Relaxed point defects in ZrMoO5 (C2/c)

Each is one defect in a periodic cell, named by the atoms that it adds and removes. Nearby atoms may have rearranged, and its site needn't be the most stable one. Unless it was free, the lattice is the bulk crystal's, which may come from another functional.

One O vacancy (Mo10O49Zr10, charge +2), loosely relaxed in r2SCAN:
69
Lattice="7.8217 4.0942 -6.9382 -3.693 8.1884 6.8835 4.5645 -8.1884 6.7739" pbc="T T T"
O 6.228 6.197 -3.83
Zr 5.755 4.253 -3.141
O 5.63 2.12 -3.001
O 7.769 4.085 -2.575
O 9.091 0.28 -1.879
Mo 5.044 0.948 -1.794
Mo 5.05 9.166 -1.742
O 4.848 4.626 -1.603
O 6.378 0.008 -1.182
O 8.657 -2.096 -0.468
O 4.367 1.893 -0.456
O 4.435 10.322 -0.529
Zr 8.286 0.039 -0.097
Zr 3.991 3.902 0.182
O 7.971 2.114 0.331
O 3.729 6.026 0.526
O 10.167 0.022 0.953
O 1.862 8.151 0.989
O 1.822 -0.028 1.054
O 5.927 3.992 1.085
O 7.227 -0.466 1.517
Mo 3.182 -1.012 1.688
Mo 7.346 3.1 1.66
Mo 3.149 7.176 1.717
O 3.011 3.553 1.779
O 8.853 -4.108 2.125
O 4.511 -0.065 2.308
O 4.479 8.174 2.285
O 0.345 4.109 2.413
O 6.848 1.99 2.921
O 2.589 -2.061 2.974
O 2.536 6.199 3.066
Zr 6.479 -0.132 3.307
Zr 6.398 8.135 3.33
Zr 2.268 4.141 3.566
O 6.235 -2.215 3.805
O 1.945 1.997 3.897
O 6.105 6.021 3.852
O 4.177 -4.16 4.382
O 8.327 -0.048 4.399
O 0.116 8.098 4.374
O 4.142 4.07 4.57
O 5.412 0.402 4.912
Mo 5.516 -3.234 5.062
Mo 1.324 0.893 5.099
O 1.116 4.363 5.11
Mo 5.526 5.015 5.159
O 2.65 -0.116 5.655
O 6.735 -4.283 5.776
O 6.89 4.065 5.826
O -1.532 4.095 5.918
O 4.901 -2.145 6.305
O 0.761 1.893 6.434
Zr 4.601 -0.043 6.623
Zr 0.445 3.993 6.951
O 4.305 2.071 7.117
O 0.109 6.106 7.32
O 4.239 -6.209 7.357
O 2.374 4.048 7.874
O 3.558 -0.392 8.333
Mo 3.769 3.103 8.428
O -0.61 3.507 8.532
Mo 3.622 -5.068 8.58
O 0.827 0.004 9.245
O 3.247 2.032 9.703
Zr 2.826 -0.116 10.059
O 2.469 -2.131 10.652
O 1.927 0.664 11.797
Zr 1.098 0.162 13.35

One Zr vacancy (Mo10O50Zr9, charge -4), loosely relaxed in r2SCAN:
69
Lattice="7.8217 4.0942 -6.9382 -3.693 8.1884 6.8835 4.5645 -8.1884 6.7739" pbc="T T T"
O 7.1 2.931 -4.676
O 6.621 5.942 -4.707
Zr 6.11 4.059 -3.713
O 5.349 1.971 -2.957
O 7.876 4.405 -2.43
O 5.152 4.382 -1.776
O 9.324 0.308 -1.721
Mo 4.966 0.923 -1.648
Mo 5.002 8.853 -1.556
O 6.381 -0.094 -1.231
O 2.344 3.914 -1.115
O 8.755 -2.16 -0.485
O 4.555 1.985 -0.287
Zr 8.2 -0.145 -0.124
Zr 4.206 4.148 -0.098
O 4.223 8.936 -0.011
O 7.736 1.958 0.233
O 3.801 6.239 0.302
O 9.974 0.188 1.13
O 6.001 4.121 1.093
O 1.785 8.367 1.07
O 2.035 0.267 1.277
Mo 3.234 7.451 1.496
O 7.247 -0.598 1.566
Mo 7.233 2.951 1.606
O 3.09 3.824 1.614
Mo 3.113 -0.946 1.74
O 8.809 -4.029 1.97
O 4.566 -0.192 2.44
O 4.463 8.18 2.523
O 0.214 4.327 2.592
O 2.523 6.331 2.693
O 6.628 1.881 2.865
O 2.41 -2.002 2.993
Zr 2.254 4.326 3.324
Zr 6.442 -0.232 3.397
O 6.276 6.087 3.729
O 2.047 2.212 3.846
O 6.182 -2.236 4.036
O 8.484 -0.217 4.127
O 4.236 -4.083 4.2
O 4.132 4.261 4.282
O -0.116 8.135 4.753
Mo 5.577 5.029 4.984
O 5.612 0.272 5.11
Mo 1.457 1.138 5.108
Mo 5.463 -3.354 5.229
O 1.459 4.69 5.16
O 6.663 3.829 5.458
O 2.701 -0.019 5.621
O -1.278 3.909 5.589
O 4.894 -2.143 6.422
O 0.952 2.132 6.481
O 4.472 -4.845 6.736
Zr 4.492 -0.049 6.819
Zr 0.492 4.235 6.843
O 4.147 2.115 7.01
O -0.077 6.247 7.201
O 2.31 4.183 7.954
Mo 3.695 -4.751 8.282
Mo 3.732 3.175 8.37
O -0.622 3.778 8.447
O 3.536 -0.281 8.492
O 0.819 -0.332 9.152
O 3.357 2.126 9.681
Zr -1.408 4.088 10.273
Zr 2.585 0.04 10.43
O 2.076 -1.836 11.442
O 1.583 1.173 11.375

One Mo vacancy (Mo9O50Zr10, charge -6), loosely relaxed in r2SCAN:
69
Lattice="7.8217 4.0942 -6.9382 -3.693 8.1884 6.8835 4.5645 -8.1884 6.7739" pbc="T T T"
O 6.857 3.994 -5.229
Zr 6.292 4.14 -3.338
O 5.828 1.987 -3.07
O 8.077 3.59 -2.357
O 9.213 0.289 -1.787
Mo 5.14 0.959 -1.798
O 4.988 4.432 -1.844
Mo 5.057 9.164 -1.841
O 6.35 -0.09 -1.186
O 11.142 -2.336 -0.822
O 4.421 10.192 -0.584
O 4.516 1.998 -0.485
O 8.545 -2.322 -0.352
Zr 4.123 4.09 -0.051
Zr 8.535 -0.21 0.129
O 7.865 2.031 0.298
O 3.745 6.186 0.292
O 6.155 4.214 0.79
O 1.741 0.049 1.011
O 1.866 8.236 1.003
O 9.873 0.095 1.277
Mo 7.339 3.135 1.521
O 7.038 -0.474 1.563
Mo 3.172 7.256 1.607
Mo 3.026 -0.948 1.656
O 3.606 3.658 1.753
O 0.799 4.212 2.175
O 4.537 8.243 2.188
O 8.723 -4.007 2.334
O 4.351 -0.001 2.374
O 6.598 2.115 2.773
O 2.419 -2.034 2.892
O 2.648 6.278 2.945
Zr 6.313 0.044 3.269
Zr 2.214 4.046 3.263
Zr 6.331 8.051 3.374
O 2.08 1.903 3.746
O 6.174 6.036 3.674
O 6.11 -2.07 3.887
O -0.553 1.767 4.069
O 8.267 0.056 4.245
O 4.169 -4.054 4.411
O 0.108 8.196 4.415
O 4.367 4.253 4.476
Mo 0.996 1.137 4.923
O 5.465 0.399 5.074
Mo 5.428 -3.099 5.153
O 1.447 4.45 5.178
Mo 5.746 5.061 5.197
O 6.696 3.527 5.558
O 6.724 -4.108 5.838
O 2.495 0.251 5.793
O -1.494 4.076 5.829
O 4.728 -1.983 6.308
O 0.624 2.029 6.474
Zr 8.395 4.262 6.539
Zr 4.275 0.136 6.639
Zr 0.453 4.083 6.815
O 4.297 2.217 7.246
O -0.025 6.222 7.237
O 2.359 4.232 7.942
O 3.734 -0.276 8.514
Mo 3.71 3.265 8.542
O -0.37 3.785 8.629
O 0.884 -0.059 9.167
O 3.083 2.171 9.802
Zr 2.76 0.053 10.215
O 2.48 -2.022 10.675
O 1.934 0.405 11.964

One Mo vacancy (Mo9O50Zr10, charge -5, atomic moments summing to 0.8 μB), loosely relaxed in r2SCAN:
69
Lattice="7.8217 4.0942 -6.9382 -3.693 8.1884 6.8835 4.5645 -8.1884 6.7739" pbc="T T T"
O 6.852 4.055 -5.236
Zr 6.299 4.189 -3.351
O 5.809 2.05 -3.087
O 8.046 3.611 -2.328
O 4.994 4.558 -1.855
O 9.228 0.303 -1.758
Mo 5.138 1.003 -1.821
Mo 5.024 9.162 -1.831
O 6.358 -0.026 -1.199
O 11.112 -2.36 -0.879
O 4.383 10.191 -0.569
O 4.502 2.051 -0.517
O 8.518 -2.318 -0.381
Zr 4.129 4.13 -0.112
Zr 8.575 -0.203 0.168
O 3.751 6.204 0.325
O 7.95 2.037 0.384
O 6.113 4.165 0.795
O 1.721 0.023 1.022
O 1.816 8.187 1.047
O 9.968 -0.038 1.276
O 7.065 -0.436 1.576
Mo 7.336 3.145 1.563
Mo 3.026 -0.949 1.657
O 3.493 3.719 1.72
Mo 3.149 7.239 1.651
O 1.188 4.057 1.927
O 4.484 8.262 2.239
O 8.694 -4.021 2.305
O 4.341 0.026 2.354
O 6.598 2.127 2.813
O 2.433 -2.031 2.908
O 2.648 6.244 2.99
Zr 6.289 0.048 3.274
Zr 6.296 8.082 3.39
Zr 2.431 4.016 3.465
O 6.144 6.054 3.659
O 6.056 -2.066 3.834
O 2.2 1.935 3.865
O -0.452 1.779 4.028
O 8.244 0.047 4.258
O 4.161 -4.091 4.377
O 4.356 4.251 4.429
O 0.111 8.23 4.394
Mo 1.04 1.126 4.971
Mo 5.418 -3.118 5.101
O 5.45 0.375 5.089
O 1.334 4.496 5.088
Mo 5.769 5.095 5.197
O 6.667 3.533 5.566
O 6.753 -4.104 5.741
O 2.485 0.196 5.821
O -1.521 4.071 5.827
O 4.732 -2.034 6.297
O 0.628 2.024 6.494
Zr 8.399 4.219 6.533
Zr 4.284 0.079 6.666
Zr 0.409 4.08 6.839
O 4.289 2.169 7.249
O -0.023 6.215 7.243
O 2.341 4.202 7.872
O 3.684 -0.34 8.526
Mo 3.69 3.244 8.516
O -0.434 3.795 8.594
O 0.838 -0.002 9.222
O 3.055 2.17 9.789
Zr 2.747 0.063 10.227
O 2.441 -2.023 10.682
O 1.939 0.397 11.997

One Mo vacancy (Mo9O50Zr10, charge -7, atomic moments summing to 0.9 μB), loosely relaxed in r2SCAN:
69
Lattice="7.8217 4.0942 -6.9382 -3.693 8.1884 6.8835 4.5645 -8.1884 6.7739" pbc="T T T"
O 6.857 3.984 -5.236
Zr 6.281 4.162 -3.339
O 5.809 1.984 -3.072
O 8.045 3.588 -2.364
O 9.186 0.281 -1.794
Mo 5.133 0.959 -1.796
O 4.969 4.428 -1.841
Mo 5.057 9.18 -1.837
O 6.345 -0.096 -1.19
O 11.138 -2.36 -0.824
O 4.403 10.191 -0.555
O 4.512 1.993 -0.473
O 8.539 -2.322 -0.354
Zr 4.112 4.088 -0.053
Zr 8.526 -0.212 0.127
O 7.866 2.023 0.292
O 3.765 6.193 0.296
O 6.148 4.21 0.787
O 1.742 0.042 1.015
O 1.881 8.24 1.007
O 9.878 0.088 1.255
Mo 7.335 3.13 1.515
O 7.033 -0.472 1.554
Mo 3.185 7.259 1.612
Mo 3.033 -0.954 1.66
O 3.607 3.669 1.762
O 0.799 4.23 2.17
O 4.544 8.244 2.203
O 8.724 -4.002 2.332
O 4.354 -0.003 2.372
O 6.595 2.11 2.763
O 2.43 -2.041 2.905
O 2.658 6.277 2.948
Zr 6.329 0.025 3.286
Zr 2.204 4.043 3.263
Zr 6.358 8.056 3.383
O 2.093 1.904 3.718
O 6.186 6.033 3.669
O 6.106 -2.059 3.892
O -0.573 1.764 4.06
O 8.257 0.078 4.241
O 4.16 -4.071 4.427
O 0.101 8.198 4.421
O 4.366 4.262 4.471
Mo 1.022 1.13 4.904
O 5.46 0.425 5.068
Mo 5.425 -3.096 5.165
O 1.455 4.481 5.17
Mo 5.751 5.067 5.193
O 6.699 3.528 5.548
O 6.734 -4.116 5.84
O 2.514 0.258 5.809
O -1.484 4.09 5.823
O 4.725 -1.961 6.309
O 0.62 2.032 6.461
Zr 8.409 4.234 6.544
Zr 4.281 0.143 6.646
Zr 0.449 4.055 6.798
O -0.014 6.219 7.243
O 4.323 2.221 7.25
O 2.35 4.206 7.932
O 3.739 -0.275 8.526
Mo 3.709 3.26 8.549
O -0.391 3.783 8.616
O 0.876 -0.057 9.172
O 3.075 2.169 9.82
Zr 2.749 0.051 10.213
O 2.491 -2.015 10.663
O 1.941 0.413 11.975

One interstitial O atom (Mo10O51Zr10, charge -2), loosely relaxed in r2SCAN:
71
Lattice="7.8217 4.0942 -6.9382 -3.693 8.1884 6.8835 4.5645 -8.1884 6.7739" pbc="T T T"
Zr 7.821 4.088 -6.926
O 6.756 3.661 -5.288
O 6.155 6.154 -3.951
Zr 6.057 4.046 -3.439
O 5.808 1.942 -2.962
O 7.95 4.223 -2.666
O 9.091 0.243 -1.845
Mo 5.061 0.886 -1.755
Mo 5.13 9.163 -1.771
O 5.061 4.391 -1.737
O 6.251 -0.258 -1.126
O 8.619 -2.269 -0.614
O 4.407 1.917 -0.469
O 4.51 10.192 -0.469
Zr 8.141 -0.158 -0.098
O 8.12 4.184 -0.113
Zr 4.067 4.022 -0.027
O 7.683 1.767 0.292
O 3.795 6.155 0.354
O 10.071 -0.003 0.906
O 1.893 8.208 1.105
O 1.8 0.091 1.202
O 5.785 4.021 1.175
Mo 7.383 3.241 1.32
O 2.926 3.722 1.583
O 7.316 -0.649 1.66
Mo 3.231 7.201 1.665
Mo 3.174 -0.838 1.8
O 4.558 8.208 2.249
O 8.635 -4.153 2.364
O 4.474 0.175 2.421
O 0.262 4.092 2.431
O 6.849 2.054 2.707
O 2.623 -1.963 3.047
O 2.692 6.155 2.955
Zr 6.481 0.172 3.281
Zr 2.285 -4.085 3.392
Zr 2.215 3.983 3.44
O 6.106 6.072 3.696
O 5.994 -2.03 3.781
O 1.882 2.064 4.031
O 8.396 -0.009 4.339
O 4.205 3.972 4.305
O 0.051 8.223 4.367
O 4.128 -4.098 4.461
Mo 5.533 4.952 4.934
O 1.316 4.757 5.049
Mo 5.457 -3.086 5.056
O 5.652 0.396 5.114
Mo 1.307 0.931 5.394
O 6.891 4 5.54
O 6.798 -4.093 5.595
O 2.795 0.018 5.658
O -1.368 4.095 5.8
O 4.896 -2.053 6.383
O 1.163 2.372 6.49
Zr 4.612 0.068 6.775
Zr 0.558 4.292 6.841
O 4.195 -6.111 7.22
O 4.25 2.177 7.198
O 0.109 6.387 7.349
O 2.436 4.394 7.888
Mo 3.55 -5.079 8.508
O 3.628 -0.307 8.492
Mo 3.607 3.21 8.488
O -0.469 3.85 8.521
O 0.734 -0.063 9.393
O 2.862 2.158 9.698
Zr 2.617 0.049 10.178
O 2.486 -2.063 10.676
O 1.949 0.414 12.043

One interstitial O atom (Mo10O51Zr10, charge -3, atomic moments summing to 0.9 μB), loosely relaxed in r2SCAN:
71
Lattice="7.8217 4.0942 -6.9382 -3.693 8.1884 6.8835 4.5645 -8.1884 6.7739" pbc="T T T"
Zr 7.817 4.087 -6.926
O 6.74 3.661 -5.303
O 6.118 6.163 -3.967
Zr 6.094 4.054 -3.425
O 5.822 1.941 -2.949
O 7.934 4.239 -2.687
O 9.083 0.231 -1.844
Mo 5.147 9.166 -1.77
Mo 5.062 0.895 -1.744
O 5.042 4.397 -1.748
O 6.234 -0.276 -1.121
O 8.619 -2.278 -0.622
O 4.419 1.929 -0.451
O 4.511 10.194 -0.47
Zr 8.123 -0.171 -0.097
O 8.209 4.147 -0.098
Zr 4.081 4.04 -0.016
O 7.663 1.742 0.283
O 3.784 6.17 0.339
O 10.062 0.006 0.893
O 1.885 8.216 1.113
O 1.792 0.104 1.206
O 5.795 4.078 1.164
Mo 7.365 3.228 1.304
O 2.931 3.741 1.586
O 7.327 -0.677 1.667
Mo 3.226 7.211 1.661
Mo 3.16 -0.832 1.814
O 4.56 8.217 2.244
O 8.636 -4.171 2.36
O 4.471 0.162 2.436
O 0.24 4.094 2.432
O 6.814 2.034 2.723
O 2.694 6.166 2.947
O 2.601 -1.962 3.055
Zr 6.491 0.178 3.283
Zr 2.28 -4.084 3.389
Zr 2.191 3.943 3.453
O 6.113 6.072 3.687
O 5.988 -2.051 3.787
O 1.889 2.081 4.026
O 8.429 -0.008 4.315
O 4.209 3.975 4.298
O 0.043 8.256 4.374
O 4.117 -4.107 4.479
Mo 5.537 4.948 4.923
O 1.324 4.805 5.045
Mo 5.455 -3.1 5.066
O 5.706 0.377 5.135
Mo 1.32 0.899 5.439
O 6.891 3.992 5.534
O 6.795 -4.108 5.604
O 2.845 -0.011 5.605
O -1.365 4.091 5.813
O 4.903 -2.066 6.396
O 1.119 2.398 6.481
Zr 4.594 0.062 6.757
Zr 0.575 4.29 6.828
O 4.183 -6.109 7.211
O 4.245 2.173 7.182
O 0.09 6.4 7.36
O 2.45 4.409 7.877
Mo 3.534 -5.077 8.5
O 3.637 -0.299 8.491
Mo 3.606 3.208 8.478
O -0.451 3.885 8.535
O 0.743 -0.1 9.423
O 2.848 2.164 9.687
Zr 2.587 0.05 10.166
O 2.533 -2.065 10.689
O 1.946 0.425 12.048

One interstitial Zr atom (Mo10O50Zr11, charge +4), loosely relaxed in r2SCAN:
71
Lattice="7.8217 4.0942 -6.9382 -3.693 8.1884 6.8835 4.5645 -8.1884 6.7739" pbc="T T T"
O 6.99 3.681 -5.078
O 6.081 6.33 -4.028
Zr 5.922 4.26 -3.508
O 5.616 2.097 -3.098
O 9.156 0.6 -1.912
Mo 5.015 0.996 -1.882
Mo 4.998 9.044 -1.769
O 5.44 4.477 -1.595
O 6.36 0.105 -1.147
O 4.252 1.993 -0.66
O 4.331 10.102 -0.536
O 8.515 -1.901 -0.395
Zr 8.303 0.237 -0.269
Zr 4.168 4.077 -0.156
Zr 4.046 12.2 0.04
O 8.194 2.348 0.118
O 3.876 6.201 0.381
O 10.16 0.166 0.808
O 1.942 -0.202 0.864
O 1.955 8.282 1.032
O 5.909 3.536 1.106
Mo 3.279 -1.149 1.507
O 7.2 0.716 1.623
O 3.314 3.814 1.632
Mo 3.275 7.243 1.658
Mo 7.125 2.617 1.901
O 4.629 -0.166 2.112
O 8.527 3.78 2.288
O 0.406 4.105 2.325
O 4.593 8.185 2.308
O 8.523 -4.004 2.431
O 2.706 -2.143 2.836
O 2.609 6.222 2.939
Zr 2.362 4.12 3.216
O 2.496 1.93 3.318
Zr 6.292 0.014 3.414
O 6.522 2.216 3.492
O 6.085 -2.061 3.748
O 6.051 6.107 3.954
O 0.184 0.625 4.197
O 8.246 -0.102 4.288
O 0.074 8.114 4.287
O 4.191 -4.092 4.493
O 3.979 4.24 4.623
Mo 1.56 1.507 4.731
O 5.306 0.46 5.001
O 1.228 3.365 4.955
Mo 5.501 -3.074 5.078
Mo 5.376 5.133 5.253
O 6.862 -4.043 5.634
O 2.685 0.27 5.586
O -1.526 3.96 5.855
O 6.635 4.106 5.932
O 4.936 -1.997 6.363
O 0.86 1.678 6.734
Zr 4.747 0.133 6.802
Zr 0.308 3.748 6.943
O 4.187 -6.125 7.231
O 0.157 5.899 7.155
Zr 1.519 -0.143 7.26
O 4.339 2.152 7.322
O 2.279 4.064 7.822
O 3.247 -0.311 8.224
Mo 3.592 -4.983 8.427
Mo 3.59 3.155 8.573
O -0.527 3.37 8.599
O 2.922 2.014 9.744
Zr -1.351 4.029 10.307
Zr 2.668 -0.055 10.41
O 2.421 -2.167 10.705
O 1.684 0.374 11.94

One interstitial Zr atom (Mo10O50Zr11, charge +3, atomic moments summing to 0.9 μB), loosely relaxed in r2SCAN:
71
Lattice="7.8217 4.0942 -6.9382 -3.693 8.1884 6.8835 4.5645 -8.1884 6.7739" pbc="T T T"
O 7.012 3.688 -5.061
O 6.062 6.32 -4.02
Zr 5.927 4.247 -3.501
O 5.598 2.088 -3.137
O 9.105 0.548 -1.953
Mo 4.995 0.977 -1.924
Mo 4.996 9.046 -1.753
O 5.44 4.454 -1.594
O 6.345 0.094 -1.189
O 4.22 1.97 -0.7
O 4.334 10.097 -0.504
O 8.517 -1.933 -0.447
Zr 8.28 0.211 -0.274
Zr 4.144 4.05 -0.173
Zr 4.059 12.189 0.044
O 8.275 2.332 0.07
O 3.856 6.173 0.369
O 10.147 0.138 0.796
O 1.942 -0.19 0.912
O 1.944 8.255 1.046
O 5.825 3.555 1.115
Mo 3.294 -1.121 1.538
O 7.161 0.666 1.537
O 3.181 3.753 1.56
Mo 3.269 7.216 1.652
Mo 7.111 2.612 1.769
O 4.61 -0.113 2.143
O 4.596 8.163 2.275
O 8.528 -3.994 2.438
O 0.377 4.105 2.36
O 2.722 -2.128 2.863
O 2.631 6.188 2.944
Zr 2.36 4.084 3.211
Zr 6.317 0.179 3.429
O 2.514 1.915 3.374
O 6.696 2.18 3.523
O 6.068 -1.991 3.752
O 6.106 6.1 3.94
O 0.178 0.622 4.212
O 0.074 8.093 4.24
O 8.266 -0.125 4.312
O 4.197 -4.059 4.451
O 4.029 4.212 4.555
Mo 1.552 1.492 4.777
Mo 5.509 -3.033 5.043
O 5.248 0.484 5.019
O 1.236 3.377 4.965
Mo 5.412 5.108 5.212
O 6.879 -4.019 5.555
O 2.657 0.275 5.645
O -1.528 3.958 5.865
O 6.663 4.099 5.935
O 4.946 -1.995 6.368
O 0.832 1.714 6.736
Zr 4.719 0.113 6.811
Zr 0.318 3.79 6.936
O 0.177 5.935 7.171
O 4.191 -6.131 7.256
O 4.347 2.156 7.342
Zr 1.471 -0.096 7.367
O 2.286 4.072 7.827
O 3.25 -0.289 8.253
Mo 3.58 -4.991 8.441
Mo 3.595 3.16 8.585
O -0.535 3.385 8.577
O 0.767 -0.317 9.307
O 2.918 2.027 9.754
Zr -1.342 4.041 10.298
Zr 2.608 -0.058 10.419
O 2.453 -2.173 10.738
O 1.765 0.433 12.025

One interstitial Mo atom (Mo11O50Zr10, charge +6), loosely relaxed in r2SCAN:
71
Lattice="7.8217 4.0942 -6.9382 -3.693 8.1884 6.8835 4.5645 -8.1884 6.7739" pbc="T T T"
Zr 7.714 4 -6.795
O 6.996 3.677 -5.031
O 6.05 6.331 -4.009
Zr 5.842 4.26 -3.528
O 5.57 2.108 -3.094
O 9.233 0.603 -1.901
Mo 5.027 1.016 -1.85
Mo 4.986 9.073 -1.799
O 5.381 4.499 -1.619
O 6.423 0.2 -1.101
O 4.241 2.011 -0.643
O 4.341 10.102 -0.535
O 8.522 -1.878 -0.403
Zr 8.378 0.205 -0.288
Zr 4.143 4.097 -0.176
O 8.436 2.537 -0.057
O 3.872 6.198 0.41
O 1.94 -0.221 0.892
O 10.184 0.194 0.852
O 6.008 3.579 0.972
O 1.938 8.257 1.053
Mo 3.296 -1.148 1.489
O 7.29 0.929 1.603
O 3.434 3.758 1.696
Mo 3.261 7.214 1.695
O 4.668 -0.138 2.032
Mo 7.097 2.73 1.976
O 8.481 -3.997 2.354
O 0.446 4.024 2.418
O 4.574 8.149 2.365
O 2.763 -2.148 2.823
O 2.593 6.152 2.943
O 2.455 1.743 3.242
Zr 2.413 4.061 3.213
Zr 6.263 0.049 3.375
O 6.339 2.432 3.479
O 6.073 -1.991 3.721
O 6.065 6.077 3.953
O 8.198 -0.002 4.219
O 0.133 0.605 4.239
O 0.089 8.107 4.34
O 4.223 -4.088 4.43
Mo 1.584 1.379 4.674
O 3.974 4.215 4.661
Mo 5.49 -3.038 5.038
O 5.307 0.517 4.971
O 1.303 3.148 5.087
Mo 5.376 5.123 5.26
O 6.843 -3.991 5.629
O 2.63 0.119 5.695
O -1.525 3.959 5.772
O 6.622 4.099 5.962
O 4.892 -1.977 6.327
Zr 4.798 0.123 6.767
O 0.803 1.401 6.945
Zr 0.25 3.826 6.925
O 0.134 5.894 7.106
O 4.163 -6.136 7.272
Mo 1.576 -0.15 7.306
O 4.278 2.1 7.284
O 2.222 4.007 7.788
O 3.171 -0.326 8.188
Mo 3.597 -4.989 8.47
Mo 3.557 3.133 8.535
O -0.551 3.335 8.55
O 0.799 -0.27 9.16
O 2.924 2.009 9.74
Zr -1.34 4 10.286
Zr 2.686 0.008 10.507
O 2.39 -2.106 10.701
O 1.688 0.416 12.004

One interstitial Mo atom (Mo11O50Zr10, charge +5, atomic moments summing to 0.9 μB), loosely relaxed in r2SCAN:
71
Lattice="7.8217 4.0942 -6.9382 -3.693 8.1884 6.8835 4.5645 -8.1884 6.7739" pbc="T T T"
Zr 7.742 4.01 -6.825
O 7.016 3.692 -5.054
O 6.085 6.324 -4.026
Zr 5.882 4.255 -3.523
O 5.597 2.107 -3.103
O 9.197 0.599 -1.912
Mo 5.031 1.007 -1.871
Mo 5.009 9.07 -1.791
O 5.344 4.498 -1.63
O 6.411 0.186 -1.106
O 4.221 1.996 -0.674
O 4.364 10.109 -0.533
O 8.528 -1.887 -0.409
Zr 8.373 0.209 -0.275
Zr 4.119 4.081 -0.179
O 8.426 2.474 0.014
O 3.825 6.172 0.408
O 10.204 0.176 0.827
O 1.962 -0.192 0.863
O 5.996 3.576 0.935
O 1.877 8.207 1.099
Mo 3.296 -1.134 1.491
O 7.289 0.861 1.595
O 3.43 3.704 1.688
Mo 3.219 7.18 1.707
Mo 7.125 2.71 1.89
O 4.663 -0.137 2.058
O 8.515 -3.973 2.36
O 0.461 4.036 2.386
O 4.533 8.132 2.361
O 2.724 -2.132 2.814
O 2.59 6.107 2.962
Zr 2.419 3.999 3.226
O 2.423 1.744 3.314
Zr 6.273 0.093 3.39
O 6.367 2.377 3.409
O 6.076 -1.974 3.737
O 6.064 6.088 3.946
O 8.219 -0.005 4.233
O 0.109 0.568 4.295
O 0.11 8.095 4.303
O 4.199 -4.064 4.404
O 3.996 4.201 4.653
Mo 1.541 1.38 4.761
Mo 5.473 -3.029 5.03
O 5.318 0.526 4.997
O 1.287 3.207 5.063
Mo 5.389 5.122 5.251
O 6.814 -4.001 5.631
O 2.667 0.174 5.703
O -1.512 3.954 5.793
O 6.643 4.105 5.946
O 4.866 -1.98 6.32
Zr 4.728 0.124 6.777
O 0.845 1.534 6.929
Zr 0.282 3.814 6.935
O 0.15 5.904 7.123
O 4.199 -6.13 7.243
Mo 1.504 -0.11 7.318
O 4.313 2.133 7.31
O 2.24 4.031 7.823
O 3.154 -0.281 8.211
Mo 3.623 -4.993 8.448
O -0.576 3.359 8.548
Mo 3.584 3.153 8.559
O 0.767 -0.267 9.212
O 2.971 2.036 9.78
Zr -1.372 4.018 10.274
Zr 2.695 -0.007 10.454
O 2.434 -2.124 10.708
O 1.685 0.396 11.961

O in place of one Zr atom (Mo10O51Zr9, charge -2, atomic moments summing to 1.7 μB), loosely relaxed in r2SCAN:
70
Lattice="7.8217 4.0942 -6.9382 -3.693 8.1884 6.8835 4.5645 -8.1884 6.7739" pbc="T T T"
O 7.52 3.675 -6.318
O 6.946 3.044 -5.436
O 6.575 5.896 -4.503
Zr 10.073 0.034 -3.508
Zr 5.871 4.262 -3.388
O 5.69 2.156 -3.063
O 7.845 4.191 -2.584
Mo 5.133 1.036 -1.788
O 5.026 4.728 -1.805
O 9.329 0.375 -1.702
Mo 5.02 8.821 -1.579
O 6.453 0.005 -1.252
O 2.334 3.924 -1.083
O 8.796 -2.136 -0.465
O 4.599 2.061 -0.452
Zr 8.278 -0.118 -0.049
O 4.247 8.964 -0.041
Zr 4.093 4.12 0.068
O 7.86 2.012 0.315
O 3.806 6.213 0.388
O 5.995 4.092 1.027
O 1.79 8.332 1.103
O 9.994 0.162 1.211
O 2.101 0.268 1.214
O 7.21 -0.567 1.538
Mo 7.277 3.014 1.643
Mo 3.211 7.411 1.577
Mo 3.15 -0.962 1.703
O 3.105 3.779 1.661
O 8.828 -4.057 2.057
O 4.576 -0.207 2.447
O 0.244 4.303 2.617
O 4.397 8.269 2.559
O 2.525 6.304 2.788
O 2.352 -1.983 2.933
O 6.657 1.923 2.869
Zr 6.449 -0.183 3.401
Zr 2.218 4.318 3.456
O 6.185 6.128 3.703
O 1.962 2.165 3.842
O 6.204 -2.241 3.978
O 8.485 -0.233 4.107
O 4.22 -4.1 4.228
O 4.111 4.234 4.336
O 0.12 8.238 4.521
Mo 1.378 1.033 5.044
Mo 5.557 5.058 4.982
O 5.641 0.269 5.121
Mo 5.488 -3.324 5.171
O 1.449 4.661 5.206
O 6.698 3.884 5.388
O 2.686 -0.015 5.586
O -1.282 3.832 5.59
O 4.882 -2.18 6.392
O 0.825 2.01 6.393
Zr 4.477 -0.075 6.814
O 4.414 -5.016 6.852
Zr 0.417 4.15 6.88
O 4.187 2.099 7.041
O -0.072 6.185 7.188
O 2.299 4.117 7.912
Mo 3.69 -4.817 8.383
Mo 3.728 3.161 8.374
O 3.558 -0.305 8.474
O -0.636 3.746 8.486
O 0.793 -0.184 9.252
O 3.292 2.118 9.66
Zr 2.619 0.006 10.476
O 2.15 -1.88 11.419
O 1.845 1.105 11.641
